Relaxed structures: Y3Ru on amorphous HfO2

The learned potential PET-MAD made the oxide and the electrode by melting and quenching. DFT then relaxed the atoms toward forces of 0.1 eV/Å.

A periodic stack of oxide and electrode (Hf42O84Ru11Y32), relaxed in r2SCAN:
169
Lattice="10.5 0 0 0 10.5 0 0 0 25.4543" pbc="T T T"
Hf 8.648 5.257 0.067
O 2.088 5.898 0.082
Hf 3.025 1.657 0.198
O 4.421 3.229 0.304
Hf 6.677 2.704 0.692
O 8.619 3.26 0.651
O 1.761 8.346 0.693
O 7.315 8.761 0.763
Hf 5.74 10.091 0.799
Hf 5.99 6.603 0.925
O 4.564 8.305 0.895
O 10.309 5.256 1.174
O 2.525 0.195 1.511
O 4.423 5.594 1.487
O 7.892 6.329 1.649
Hf 0.48 9.809 1.61
O 10.041 7.932 1.725
O 5.295 1.309 1.829
Hf 1.151 6.677 1.833
Hf 0.42 3.431 1.877
O 2.527 2.696 1.998
O 0.41 1.36 2.336
Hf 4.212 3.925 2.481
Hf 8.158 8.258 2.54
O 6.2 3.51 2.566
O 9.158 10.007 2.688
O 1.658 4.832 2.839
O 6.124 9.669 2.834
O 5.901 7.138 3.013
Hf 4.308 8.405 3.138
O 2.675 7.26 3.159
Hf 2.385 1.095 3.444
O 9.688 3.358 3.495
O 7.768 1.47 3.675
O 1.144 9.787 3.71
Hf 5.801 1.065 3.847
O 3.914 10.273 4.034
Hf 9.749 0.983 4.055
O 3.985 2.343 4.071
O 0.339 6.948 4.161
O 4.245 4.99 4.304
O 7.55 5.387 4.461
O 8.328 7.91 4.471
Hf 7.912 3.357 4.572
Hf 2.049 5.709 4.706
O 1.122 1.745 4.942
Hf 5.816 6.254 4.991
O 4.567 7.94 5.109
O 6.173 2.682 5.332
Hf 9.306 6.179 5.326
Hf 0.779 8.639 5.461
O 6.271 10.236 5.547
O 9.65 10.041 5.564
O 2.386 4.05 5.924
Hf 4.364 3.333 5.98
Hf 0.243 3.344 6.071
Hf 7.863 9.12 6.067
O 1.961 6.983 6.242
Hf 4.288 9.747 6.162
O 8.904 4.33 6.256
O 2.24 9.692 6.347
O 6.872 7.34 6.452
O 4.04 1.284 6.588
O 5.205 5.159 6.702
O 9.704 7.649 6.662
Y 2.021 1.073 7.569
Y 1.982 5.333 7.98
O 4.763 9.009 7.954
Y 5.702 6.939 8.244
Y 8.692 4.323 8.553
Y 9.064 0.913 8.788
Ru 0.446 3.022 8.796
Y 9.306 7.803 8.932
Y 5.547 0.117 9.331
Y 5.448 3.919 9.92
Y 2.481 8.53 9.857
Ru 0.657 6.096 10.163
Ru 7.57 5.888 10.445
Y 2.438 2.155 10.747
Ru 7.989 9.716 10.873
Y 6.116 7.811 11.573
Y 10.087 3.922 11.745
Y 0.051 10.425 11.709
Y 2.911 5.701 11.797
Y 7.388 1.759 11.861
Ru 4.693 2.739 12.11
Y 9.818 7.161 12.211
Ru 1.928 8.37 12.506
Y 4.031 10.248 12.587
Y 6.423 4.858 13.203
Ru 1.723 0.418 13.884
Y 7.874 9.548 14.044
Y 2.446 3.188 14.153
Ru 1.474 5.896 14.329
Y 5.544 1.824 14.695
Y 3.942 7.351 14.692
Ru 7.797 3.317 15.053
Y 0.715 8.436 15.106
Y 10.145 1.635 15.236
Y 9.53 5.21 15.229
Ru 4.386 4.545 15.419
Y 2.763 0.312 16.434
Ru 7.644 1.082 16.51
Y 6.481 5.509 16.672
Y 2.065 5.284 17.141
Y 6.31 9.449 17.17
Y 4.938 2.837 17.792
Y 9.413 10.325 18.2
Y 8.613 3.219 18.337
O 0.537 6.54 18.274
O 8.065 8.445 18.352
O 6.557 4.144 18.518
Hf 9.022 6.609 18.525
O 3.424 1.227 18.582
Hf 1.538 2.022 19.134
O 2.013 3.941 19.229
O 5.74 9.663 19.336
O 10.036 1.7 19.59
O 7.111 6.423 19.674
O 9.598 4.917 19.813
O 4.791 3.023 20.153
Hf 7.09 8.423 20.22
Hf 4.739 0.682 20.264
Hf 0.873 6.047 20.275
O 8.892 9.85 20.417
Hf 6.399 4.54 20.518
O 3.031 5.934 20.527
O 7.884 3.191 20.749
O 3.356 9.697 20.742
O 2.324 1.912 21.01
O 1.324 7.96 20.963
Hf 3.135 3.938 21.205
O 6.659 0.766 21.332
Hf 8.701 1.245 21.263
O 5.362 7.73 21.434
Hf 3.289 7.692 21.553
Hf 10.006 8.532 21.727
O 1.09 4.531 21.824
Hf 9.32 4.579 21.871
O 4.95 4.735 22.016
O 7.943 8.199 22.061
O 0.372 0.144 22.199
O 7.451 5.401 22.213
Hf 2.455 0.187 22.318
O 4.367 0.994 22.292
O 9.702 2.613 22.552
Hf 6.541 7.103 23.016
O 8.455 0.423 23.21
O 2.527 6.475 23.152
O 3.038 8.921 23.283
Hf 6.103 0.748 23.365
O 3.067 3.69 23.395
O 10.008 8.371 23.66
O 9.877 5.078 23.85
O 6.211 2.738 23.882
Hf 1.411 4.831 23.929
O 6.348 9.224 23.863
Hf 10.406 1.337 23.98
Hf 4.958 4.293 24.036
O 1.899 0.942 24.119
O 4.986 6.505 24.351
Hf 8.415 9.199 24.484
O 7.798 6.985 24.567
Hf 3.091 7.593 24.837
O 4.512 0.533 24.868
O 0.916 2.978 25.195
O 7.108 0.806 25.391
O 6.57 4.756 25.406
O 9.929 10.457 25.405

A periodic stack of oxide and electrode (Hf42O84Ru11Y32), relaxed in r2SCAN:
169
Lattice="10.5 0 0 0 10.5 0 0 0 25.8971" pbc="T T T"
Hf 0.851 4.071 0.038
O 5.56 4.114 0.077
O 4.614 9.719 0.103
Hf 1.085 0.497 0.29
O 7.497 5.994 0.405
O 9.381 7.828 0.424
O 7.226 9.552 0.44
O 7.947 1.957 0.451
Hf 4.535 5.932 0.641
O 9.681 10.445 0.749
O 3.041 7.451 0.837
Hf 7.72 4.069 0.997
Hf 0.893 7.482 1.046
O 5.328 1.671 1.248
Hf 3.738 3.035 1.193
Hf 7.481 7.807 1.302
O 1.813 3.595 1.819
O 9.655 3.765 1.796
O 2.393 10.146 1.8
O 5.518 7.443 1.872
Hf 4.038 9.011 2.002
Hf 9.085 1.505 2.124
O 0.612 1.264 2.321
O 4.276 4.766 2.264
O 0.565 6.074 2.463
O 7.36 2.853 2.642
O 0.391 8.578 2.768
O 7.204 5.351 2.905
O 7.714 0.364 3.09
O 3.908 2.399 3.195
O 8.09 7.908 3.194
O 5.019 10.21 3.222
Hf 5.883 1.58 3.264
Hf 0.585 3.996 3.453
Hf 1.209 10.271 3.525
O 3.324 8.336 3.84
O 9.436 2.617 4.023
Hf 10.047 7.168 4.059
Hf 4.006 4.18 4.248
Hf 7.933 4.023 4.34
Hf 6.521 6.735 4.256
O 2.217 5.1 4.454
O 9.7 5.19 4.452
O 10.008 0.068 4.583
O 5.912 3.285 4.635
O 4.686 6.06 4.692
O 2.585 0.142 4.945
Hf 7.92 9.819 4.866
O 1.149 2.645 5.044
O 6.227 0.681 5.206
O 6.25 8.55 5.233
Hf 4.474 9.809 5.236
Hf 2.857 6.967 5.314
O 0.982 7.662 5.393
O 8.962 8.175 5.47
O 7.293 5.609 5.622
Hf 9.764 1.799 5.954
O 8.012 2.972 6.159
O 3.859 3.251 6.171
Hf 2.429 1.722 6.311
O 3.891 8.31 6.448
O 8.553 0.186 6.631
Hf 5.792 2.294 6.583
O 4.284 0.734 6.792
Y 10.246 8.922 7.046
O 0.719 0.776 7.075
Y 7.925 4.697 7.748
Y 5.66 7.853 7.796
Y 3.657 4.214 8.294
Y 7.858 0.164 8.905
Y 4.239 0.82 9.134
Y 0.844 1.761 9.14
Ru 5.983 2.916 9.119
Ru 8.429 7.687 9.117
Y 0.514 5.497 9.496
Ru 5.949 9.147 10.131
Y 5.84 5.669 10.382
Ru 8.513 5.854 10.706
Y 10.278 8.671 10.704
Y 8.618 3.02 10.794
Y 3.573 8.655 11.326
Ru 8.846 0.161 11.947
Y 6.187 0.841 11.918
Y 3.111 3.865 11.888
Y 1.117 0.997 12.439
Y 7.238 7.976 12.41
Y 9.902 5.354 12.996
Y 6.358 4.361 13.647
Y 2.645 6.741 13.909
Ru 2.306 9.722 14.026
Y 10.16 8.764 14.245
Y 8.88 1.711 14.31
Y 4.114 1.476 14.62
Ru 3.883 4.275 14.724
Ru 7.956 6.988 15.048
Ru 0.124 6.178 15.45
Y 6.72 9.855 15.36
Y 1.392 3.824 15.496
Ru 6.716 2.341 15.829
Ru 3.803 9.049 15.86
Y 5.477 6.796 16.013
Y 8.38 4.66 16.418
Y 1.456 0.215 16.596
Y 2.213 7.09 17.152
Y 4.753 3.416 17.494
Y 8.857 8.008 17.613
Y 8.4 1.301 17.861
Y 4.864 9.727 18.351
O 0.654 7.689 18.654
O 1.288 0.489 18.835
O 4.039 1.64 19.042
O 2.784 5.986 19.153
O 5.069 4.102 19.733
O 8.832 8.223 19.827
Hf 0.34 9.383 19.775
O 7.563 1.583 19.953
Hf 0.928 6.044 19.994
Hf 4.561 6.094 19.985
O 1.426 3.342 20.08
Hf 2.305 1.595 20.187
O 4.304 8.259 20.214
Hf 5.634 2.159 20.417
Hf 7.809 10.058 20.46
O 9.775 4.926 20.584
O 5.727 10.475 20.56
O 2.054 9.941 21.074
O 0.536 7.661 21.197
O 7.238 6.341 21.323
O 9.829 9.874 21.526
O 3.976 1.421 21.631
Hf 4.109 9.714 21.585
O 1.818 5.384 21.735
Hf 9.003 7.568 21.736
Hf 8.047 4.563 21.827
O 6.477 3.212 21.975
Hf 0.624 3.695 21.956
O 7.361 8.742 22.017
O 4.522 6.137 22.062
O 1.525 1.9 22.189
O 9.293 3.024 22.6
O 9.373 5.785 22.863
Hf 0.943 9.331 22.909
Hf 6.158 7.199 22.986
O 4.906 8.839 23.173
O 3.927 3.763 23.278
Hf 2.93 5.611 23.4
O 2.258 7.6 23.405
Hf 3.06 1.952 23.578
O 6.986 5.23 23.623
O 9.885 8.161 23.636
O 2.798 10.272 23.554
Hf 5.863 3.588 23.939
O 1.415 3.995 23.868
O 10.48 0.185 24.169
O 7.778 0.461 24.186
O 5.004 1.603 24.236
Hf 8.911 2.174 24.408
O 7.533 7.738 24.425
O 4.587 6.743 24.617
Hf 3.457 8.623 24.731
Hf 8.994 6.245 24.781
Hf 8.912 9.465 24.948
O 9.114 4.223 25.241
O 0.468 6.053 25.544
O 1.463 9.048 25.505
Hf 6.208 0.72 25.586
O 2.633 1.932 25.648
O 0.064 2.237 25.651
O 2.987 4.815 25.759

A periodic stack of oxide and electrode (Hf42O84Ru11Y32), relaxed in r2SCAN:
169
Lattice="10.5 0 0 0 10.5 0 0 0 25.5398" pbc="T T T"
Hf 3.077 9.141 0.045
Hf 5.398 1.643 0.14
Hf 8.451 9.105 0.184
Hf 5.401 6.686 0.293
O 1.691 0.22 0.577
O 6.697 8.421 0.882
O 4.231 0.16 0.969
O 1.363 5.386 1.096
O 9.599 7.636 1.053
O 6.91 0.716 1.191
O 1.708 7.992 1.178
O 6.771 5.51 1.341
O 3.958 5.447 1.41
O 2.545 2.94 1.613
O 4.198 8.015 1.574
O 10.341 2.052 1.711
O 5.324 2.853 1.688
O 9.2 4.604 1.676
O 9.256 9.976 1.842
Hf 0.632 3.897 2.329
Hf 2.46 0.83 2.44
Hf 5.653 9.576 2.418
Hf 8.387 1.28 2.512
Hf 2.711 6.751 2.478
Hf 4.316 3.93 2.911
Hf 10.228 8.41 2.891
Hf 7.737 5.11 3.146
O 1.177 9.922 3.215
O 7.915 3.075 3.424
O 0.9 6.88 3.444
O 3.954 10.378 3.435
O 2.442 4.714 3.534
O 7.145 0.045 3.611
O 8.547 6.936 3.575
O 5.651 5.156 3.875
O 1.704 1.83 4.017
O 5.575 8.418 3.978
O 10.478 4.292 4.141
O 9.36 1.159 4.338
O 4.249 2.724 4.531
O 3.295 7.081 4.455
O 9.722 9.042 4.758
Hf 0.647 0.254 5.096
Hf 1.554 5.837 5.179
Hf 4.173 9.18 5.244
Hf 9.219 3.14 5.295
O 8.183 4.95 5.325
Hf 7.919 10.469 5.51
Hf 8.607 6.983 5.601
Hf 2.244 3.074 5.679
Hf 4.961 5.944 5.73
O 5.551 0.064 5.954
Hf 5.426 2.131 6.028
O 2.321 9.982 5.95
O 7.525 1.939 6.109
O 0.472 2.164 6.163
O 3.208 5.02 6.293
O 0.079 6.68 6.268
O 7.699 8.66 6.306
O 4.628 7.779 6.642
O 5.621 4.071 6.693
O 9.68 0.096 6.753
O 3.642 2.14 7.057
Y 10.38 8.656 7.612
Y 7.483 4.727 7.807
Y 6.474 8.021 7.961
Y 9.767 1.808 8.232
Y 0.297 5.159 8.3
Y 3.937 3.904 8.466
Y 2.975 0.553 8.596
Ru 8.958 7.15 9.314
Y 3.319 7.52 9.563
Ru 1.078 9.055 9.899
Ru 9.196 4.076 10.29
Ru 4.127 2.125 10.841
Y 6.907 2.795 10.921
Y 1.264 2.663 10.995
Y 5.607 10.064 11.02
Y 7.223 6.509 11.055
Y 9.201 9.78 11.071
Y 0.365 6.498 11.318
Y 3.965 4.799 11.728
Y 2.403 9.724 12.036
Ru 4.455 7.67 12.108
Ru 7.297 8.889 12.825
Y 9.554 3.97 13.352
Ru 1.733 3.558 13.609
Y 4.246 2.212 13.896
Y 2.541 6.615 14.003
Y 6.358 5.631 14.153
Y 7.681 0.839 14.399
Y 9.298 8.099 14.539
Y 5.147 9.023 14.474
Y 0.689 0.92 14.642
Ru 0.129 5.743 15.194
Ru 4.164 4.784 15.264
Ru 5.711 0.955 16.044
Y 1.76 3.859 16.311
Ru 9.908 10.065 16.51
Y 1.333 7.425 16.935
Y 3.417 0.028 17.113
Y 8.64 5.55 17.131
Y 4.919 6.657 17.137
Y 5.525 3.483 17.443
Y 7.16 9.455 17.434
Y 8.664 1.76 18.025
O 1.788 1.107 18.414
O 2.686 8.882 18.725
O 0.213 7.721 18.797
Hf 0.717 9.74 18.84
O 4.304 0.431 19.321
O 7.351 0.475 19.391
O 4.185 3.067 19.396
O 7.05 3.122 19.407
O 8.817 5.362 19.453
O 6.57 8.531 19.534
Hf 6.933 6.574 19.791
O 4.761 6.811 19.757
Hf 4.452 8.921 19.798
Hf 2.758 1.718 20.033
O 9.64 2.441 19.952
Hf 3.728 5.07 19.991
O 1.783 5.411 19.995
O 9.725 10.09 20.167
Hf 5.835 1.635 20.257
Hf 0.101 6.463 20.312
O 1.655 0.025 20.836
Hf 8.365 3.818 20.867
O 8.612 7.54 20.94
Hf 7.858 9.531 20.916
O 5.894 10.265 21.283
Hf 10.346 1.146 21.391
O 1.592 2.516 21.563
O 6.971 5.47 21.582
O 0.853 7.77 21.602
O 4.073 1.594 21.69
O 3.77 8.72 21.733
O 4.401 4.591 21.779
O 9.78 5.321 21.924
O 6.742 2.712 21.988
O 8.526 0.448 22.211
O 9.491 2.722 22.413
Hf 1.904 9.155 22.409
O 6.971 8.39 22.725
Hf 8.317 6.752 22.93
Hf 5.867 4.468 23.081
Hf 5.306 9.51 23.08
Hf 2.734 1.716 23.155
O 0.891 0.528 23.279
Hf 10.427 4.193 23.518
Hf 7.924 1.873 23.594
O 3.396 10.353 23.777
O 6.228 0.571 24.04
O 1.564 5.405 24.129
O 9.342 8.09 24.133
O 6.869 6.07 24.319
O 1.702 8.325 24.252
O 3.92 2.663 24.523
O 1.371 2.868 24.457
O 4.495 5.266 24.543
O 9.537 5.67 24.61
O 4.642 8.193 24.565
O 6.625 3.166 24.771
O 8.987 0.436 24.86
O 9.318 2.977 24.928
Hf 0.527 6.989 25.246
Hf 0.208 1.336 25.32
Hf 2.851 4.341 25.345
Hf 8.037 4.598 25.482
